Relaxed structures: In0.375Ga0.625As0.125Sb0.875/AlAs0.3125Sb0.6875 on GaSb(001)

Each layer is strained to the substrate's lattice, and an alloy is one quasirandom cell.

A superlattice of the two layers (Al24As13Ga15In9Sb35), relaxed in r2SCAN:
96
Lattice="8.6394 0 0 0 8.6394 0 0 0 36.6469" pbc="T T T"
In 8.569 4.326 0.783
Ga 4.402 4.405 0.837
In 8.544 8.633 0.842
In 4.418 8.551 0.916
As 6.391 4.339 2.343
Sb 2.253 4.336 2.379
Sb 2.143 8.638 2.51
As 6.498 8.634 2.514
Ga 6.442 2.203 3.794
Ga 6.462 6.446 3.781
Ga 2.168 6.447 3.945
Ga 2.192 2.203 3.952
Sb 8.606 2.267 5.376
Sb 8.601 6.39 5.351
Sb 4.349 6.476 5.414
Sb 4.351 2.166 5.479
Ga 4.334 4.354 6.988
Ga 8.624 4.353 6.993
Ga 4.335 8.605 6.993
In 8.629 8.627 7.012
Sb 2.163 4.398 8.526
Sb 6.476 4.402 8.524
Sb 2.27 8.565 8.646
Sb 6.373 8.558 8.641
In 6.438 2.202 10.214
Ga 2.201 6.437 10.233
Ga 6.445 6.438 10.193
In 2.212 2.207 10.271
Sb 8.613 6.465 11.702
Sb 4.358 6.362 11.83
Sb 8.612 2.157 11.908
Sb 4.362 2.283 12.038
In 4.413 8.589 13.536
In 8.54 8.571 13.549
Ga 4.433 4.377 13.615
In 8.528 4.372 13.569
Sb 2.241 4.351 15.114
As 6.393 4.352 15.165
Sb 2.164 8.614 15.173
As 6.467 8.616 15.18
Ga 6.455 2.142 16.52
Ga 2.174 2.177 16.626
Ga 6.446 6.503 16.55
Ga 2.189 6.466 16.674
Sb 8.62 2.147 18.108
Sb 8.617 6.493 18.096
Sb 4.33 2.13 18.152
Sb 4.339 6.507 18.19
Al 8.614 4.338 19.614
Al 4.34 4.309 19.672
Al 0.075 8.618 19.704
Al 4.231 0.007 19.787
Sb 2.132 4.329 21.157
Sb 6.504 4.335 21.213
As 2.121 8.619 21.176
Sb 6.504 8.626 21.239
Al 2.052 2.06 22.585
Al 6.605 2.176 22.736
Al 2.141 6.565 22.658
Al 6.489 6.466 22.801
As 0.056 2.163 24.094
Sb 4.283 2.163 24.068
As 0.041 6.477 24.079
As 4.272 6.471 24.061
Al 0.017 8.631 25.394
Al 0.111 4.332 25.46
Al 4.199 4.423 25.524
Al 4.307 8.528 25.461
As 2.139 4.342 26.943
Sb 6.49 4.337 26.962
Sb 2.145 8.626 26.971
Sb 6.497 8.621 26.954
Al 2.156 2.275 28.382
Al 2.142 6.371 28.405
Al 6.478 2.145 28.51
Al 6.495 6.494 28.538
Sb 0.047 2.149 30.021
Sb 4.268 2.157 30.012
Sb 0.05 6.489 30.025
Sb 4.269 6.479 30.017
Al 0.016 4.332 31.538
Al 4.303 4.316 31.56
Al 0.142 8.622 31.623
Al 4.171 8.638 31.611
Sb 6.472 8.616 33.02
Sb 2.145 4.327 33.115
Sb 6.494 4.338 33.057
As 2.16 8.614 33.134
Al 2.073 2.061 34.541
Al 6.581 2.148 34.538
Al 6.466 6.485 34.625
Al 2.173 6.556 34.619
As 8.629 2.129 35.91
As 8.623 6.508 35.901
Sb 4.344 2.216 35.983
As 4.341 6.417 35.985
